Relaxed structures from a DFT study of these cases:
- the sublimation Al2(C5H9O2)2(Et)4(s) → Al2(C5H9O2)2(Et)4(g) (C5H9O2 has SMILES [O-]CC1CCCO1); molecular crystal, 4 formula units per primitive cell
- the sublimation 1/2 Al2(C5H9O2)2(Et)4(s) → AlC9H19O2(g) (C5H9O2 has SMILES [O-]CC1CCCO1); molecular crystal, 4 formula units per primitive cell
- solid Al2(C5H9O2)2(Et)4 (C5H9O2 has SMILES [O-]CC1CCCO1); molecular crystal, 4 formula units per primitive cell
- gaseous Al2(C5H9O2)2(Et)4 (C5H9O2 has SMILES [O-]CC1CCCO1); 4 formula units per primitive cell
- gaseous AlC9H19O2, the monomer of Al2(C5H9O2)2(Et)4 (C5H9O2 has SMILES [O-]CC1CCCO1); 4 formula units per primitive cell

They can include metastable forms, forms that only their symmetry keeps from distorting, and reference structures, such as a clean host or a free molecule. Many lattices were held, and may come from another functional.

The crystal (AlC9H19O2), relaxed in rev-vdW-DF2 with the lattice free:
{"group": "P2_1/c", "cell": {"a": 15.193, "b": 7.825, "c": 22.169, "beta": 126.67}, "sites": [["Al", "4e", 0.0873, 0.0278, 0.5829], ["Al", "4e", 0.4127, 0.073, 0.4239], ["C", "4e", 0.0161, 0.0839, 0.1973], ["C", "4e", 0.0726, 0.7236, 0.9078], ["C", "4e", 0.0935, 0.6139, 0.3801], ["C", "4e", 0.0998, 0.1436, 0.1853], ["C", "4e", 0.1069, 0.6662, 0.1484], ["C", "4e", 0.1144, 0.7222, 0.9894], ["C", "4e", 0.1424, 0.6178, 0.2272], ["C", "4e", 0.1958, 0.1827, 0.0642], ["C", "4e", 0.2057, 0.2161, 0.3879], ["C", "4e", 0.2208, 0.1578, 0.6125], ["C", "4e", 0.2612, 0.0455, 0.3942], ["C", "4e", 0.3814, 0.525, 0.7629], ["C", "4e", 0.422, 0.7178, 0.5722], ["C", "4e", 0.4221, 0.747, 0.8508], ["C", "4e", 0.4345, 0.6818, 0.2923], ["C", "4e", 0.4545, 0.6572, 0.7623], ["C", "4e", 0.457, 0.2154, 0.8979], ["C", "4e", 0.4715, 0.2287, 0.5704], ["H", "4e", 0.0214, 0.1638, 0.2403], ["H", "4e", 0.0282, 0.5504, 0.7154], ["H", "4e", 0.0311, 0.7446, 0.119], ["H", "4e", 0.0774, 0.5451, 0.2237], ["H", "4e", 0.0992, 0.652, 0.5045], ["H", "4e", 0.0999, 0.6075, 0.895], ["H", "4e", 0.1119, 0.5064, 0.4182], ["H", "4e", 0.1155, 0.0447, 0.1572], ["H", "4e", 0.1233, 0.2002, 0.3746], ["H", "4e", 0.1417, 0.093, 0.0666], ["H", "4e", 0.1521, 0.2175, 0.0044], ["H", "4e", 0.1628, 0.6286, 0.3771], ["H", "4e", 0.1629, 0.729, 0.2644], ["H", "4e", 0.1694, 0.7482, 0.6535], ["H", "4e", 0.1781, 0.187, 0.2367], ["H", "4e", 0.1955, 0.2003, 0.8439], ["H", "4e", 0.2036, 0.6964, 0.0271], ["H", "4e", 0.2082, 0.5276, 0.8413], ["H", "4e", 0.2153, 0.5336, 0.2567], ["H", "4e", 0.2548, 0.2104, 0.9408], ["H", "4e", 0.2677, 0.5338, 0.9381], ["H", "4e", 0.2694, 0.1089, 0.0807], ["H", "4e", 0.2702, 0.1939, 0.6728], ["H", "4e", 0.274, 0.0702, 0.6078], ["H", "4e", 0.2965, 0.5303, 0.7111], ["H", "4e", 0.3587, 0.6163, 0.2471], ["H", "4e", 0.3612, 0.6836, 0.3534], ["H", "4e", 0.3672, 0.7341, 0.5105], ["H", "4e", 0.3945, 0.6002, 0.5845], ["H", "4e", 0.4033, 0.1881, 0.8367], ["H", "4e", 0.4043, 0.6741, 0.0958], ["H", "4e", 0.4048, 0.1807, 0.5728], ["H", "4e", 0.4117, 0.107, 0.272], ["H", "4e", 0.4323, 0.6756, 0.7055], ["H", "4e", 0.4435, 0.1066, 0.9237], ["H", "4e", 0.4464, 0.1459, 0.0418], ["H", "4e", 0.4586, 0.1186, 0.7001], ["H", "4e", 0.4974, 0.0897, 0.1825], ["O", "4e", 0.0474, 0.2093, 0.6359], ["O", "4e", 0.0556, 0.5928, 0.9963], ["O", "4e", 0.3798, 0.5723, 0.826], ["O", "4e", 0.4915, 0.1115, 0.531]]}

A free molecule (2 Al, 18 C, 38 H and 4 O atoms), relaxed in rev-vdW-DF2:
62
pbc="F F F"
H -0.733 -2.224 3.97
H -2.189 -3.118 3.495
H -2.254 -1.358 3.7
H 2.179 1.742 1.252
H 2.781 1.896 2.915
H 1.127 2.388 2.513
H 0.733 2.224 -3.97
H 2.189 3.118 -3.495
H 2.254 1.358 -3.7
H -2.179 -1.742 -1.252
H -2.781 -1.896 -2.915
H -1.127 -2.388 -2.513
H -2.231 1.223 4.544
H -0.487 1.517 4.227
H 2.231 -1.223 -4.544
H 0.487 -1.517 -4.227
H -2.113 2.325 -0.424
H -0.833 2.871 0.708
H 2.113 -2.325 0.424
H 0.833 -2.871 -0.708
H -2.217 3.669 4.373
H -0.962 3.629 3.108
H 2.217 -3.669 -4.373
H 0.962 -3.629 -3.108
H -3.007 3.822 1.757
H -3.899 2.741 2.856
H 3.007 -3.822 -1.757
H 3.899 -2.741 -2.856
H -3.236 1.045 1.31
H 3.236 -1.045 -1.31
H -2.17 -1.944 1.234
H -0.697 -2.857 1.484
H 1.146 0.097 3.676
H 2.2 -0.52 2.424
H 2.17 1.944 -1.234
H 0.697 2.857 -1.484
H -1.146 -0.097 -3.676
H -2.2 0.52 -2.424
O -1.598 0.956 2.576
O 1.598 -0.956 -2.576
O -0.759 0.867 0.168
O 0.759 -0.867 -0.168
C -1.627 -2.183 3.324
C 1.897 1.622 2.312
C 1.627 2.183 -3.324
C -1.897 -1.622 -2.312
C -1.504 1.665 3.84
C 1.504 -1.665 -3.84
C -1.509 2.029 0.454
C 1.509 -2.029 -0.454
C -1.848 3.109 3.502
C 1.848 -3.109 -3.502
C -2.914 2.939 2.407
C 2.914 -2.939 -2.407
C -2.422 1.715 1.633
C 2.422 -1.715 -1.633
C -1.248 -1.967 1.848
C 1.376 0.201 2.598
C 1.248 1.967 -1.848
C -1.376 -0.201 -2.598
Al -0.159 -0.349 1.455
Al 0.159 0.349 -1.455

A free molecule (2 Al, 18 C, 38 H and 4 O atoms), relaxed in rev-vdW-DF2:
62
pbc="F F F"
H -3.071 -1.344 1.078
H -2.924 -3.082 1.391
H -1.961 -2.318 0.109
H 1.218 2.525 2.53
H 2.266 1.746 1.339
H 2.851 2.018 2.993
H 2.447 0.846 -3.594
H 0.935 1.679 -3.99
H 2.385 2.618 -3.587
H -2.892 -0.058 -1.222
H -2.509 1.127 -2.486
H -3.32 -0.388 -2.912
H -2.367 1.535 4.481
H -0.583 1.663 4.303
H 2.553 -1.819 -4.114
H 0.766 -1.895 -3.939
H -1.798 2.364 -0.502
H -0.541 2.836 0.686
H 2.028 -2.521 0.883
H 0.749 -3.017 -0.271
H -2.115 3.96 4.209
H -0.775 3.747 3.054
H 2.217 -4.234 -3.793
H 0.903 -3.945 -2.622
H -2.678 4.045 1.529
H -3.753 3.114 2.6
H 2.833 -4.264 -1.126
H 3.906 -3.38 -2.238
H -3.141 1.277 1.209
H 3.354 -1.496 -0.878
H -0.557 -2.758 2.212
H -1.643 -1.739 3.143
H 1.136 0.344 3.87
H 2.208 -0.407 2.71
H 2.316 1.698 -1.21
H 0.854 2.587 -1.591
H -1.256 -1.701 -2.302
H -0.865 -0.491 -3.516
O -1.599 1.116 2.588
O 1.79 -1.341 -2.232
O -0.639 0.808 0.24
O 0.864 -0.98 0.125
C -2.347 -2.175 1.134
C 1.966 1.722 2.401
C 1.816 1.709 -3.325
C -2.54 0.047 -2.262
C -1.547 1.877 3.823
C 1.722 -2.124 -3.453
C -1.283 2.055 0.425
C 1.498 -2.231 -0.043
C -1.733 3.327 3.396
C 1.869 -3.567 -2.992
C -2.721 3.194 2.226
C 2.88 -3.43 -1.843
C -2.291 1.89 1.553
C 2.487 -2.102 -1.193
C -1.215 -1.869 2.131
C 1.399 0.346 2.795
C 1.406 1.659 -1.843
C -1.16 -0.606 -2.454
Al -0.103 -0.294 1.657
Al 0.304 0.097 -1.293

A free molecule (1 Al, 9 C, 19 H and 2 O atoms), relaxed in rev-vdW-DF2:
31
pbc="F F F"
H 1.595 1.393 3.625
H 0.461 2.613 4.233
H 1.405 2.932 2.768
H 2.521 0.434 -1.564
H 2.139 1.795 -2.64
H 0.981 0.474 -2.432
H 1.106 -2.895 0.7
H 1.213 -1.908 -0.787
H -2.832 -0.131 -1.02
H -1.395 0.716 -1.697
H -2.212 -1.67 -2.825
H -0.475 -1.364 -2.566
H -0.799 -3.437 -1.299
H -2.395 -2.901 -0.715
H -1.146 -2.127 1.177
H -0.999 2.297 2.184
H -0.804 0.766 3.032
H 0.259 2.501 -1.05
H 1.813 2.523 -0.256
O 1.295 -0.852 1.017
O -1.042 -0.412 0.007
C 0.854 2.147 3.313
C 1.71 1.104 -1.893
C 0.812 -1.924 0.254
C -1.758 -0.22 -1.253
C -1.447 -1.469 -2.062
C -1.383 -2.56 -0.98
C -0.717 -1.859 0.199
C -0.252 1.521 2.44
C 1.068 1.831 -0.697
Al 0.425 0.68 0.786

A free molecule (1 Al, 9 C, 19 H and 2 O atoms), relaxed in rev-vdW-DF2:
31
pbc="F F F"
H 1.887 -2.153 2.219
H 0.215 -1.834 2.711
H 1.512 -1.8 3.918
H 1.444 2.239 -1.878
H 0.607 3.76 -1.507
H -0.309 2.254 -1.652
H 1.324 -2.05 -1.881
H 0.641 -0.439 -2.248
H -2.69 -0.167 0.655
H -1.839 1.308 0.071
H -3.314 -0.197 -1.716
H -1.72 0.439 -2.201
H -1.41 -1.966 -2.548
H -2.354 -2.36 -1.089
H -0.205 -2.396 -0.03
H 2.51 0.251 2.815
H 0.85 0.575 3.275
H 0.019 2.854 0.813
H 1.746 2.925 0.574
O 1.8 -0.564 -0.513
O -0.658 -0.388 0.253
C 1.262 -1.528 2.878
C 0.636 2.682 -1.273
C 0.898 -1.138 -1.418
C -1.948 0.223 -0.062
C -2.24 -0.217 -1.487
C -1.648 -1.636 -1.526
C -0.386 -1.525 -0.678
C 1.465 -0.031 2.582
C 0.838 2.394 0.225
Al 1.068 0.487 0.719
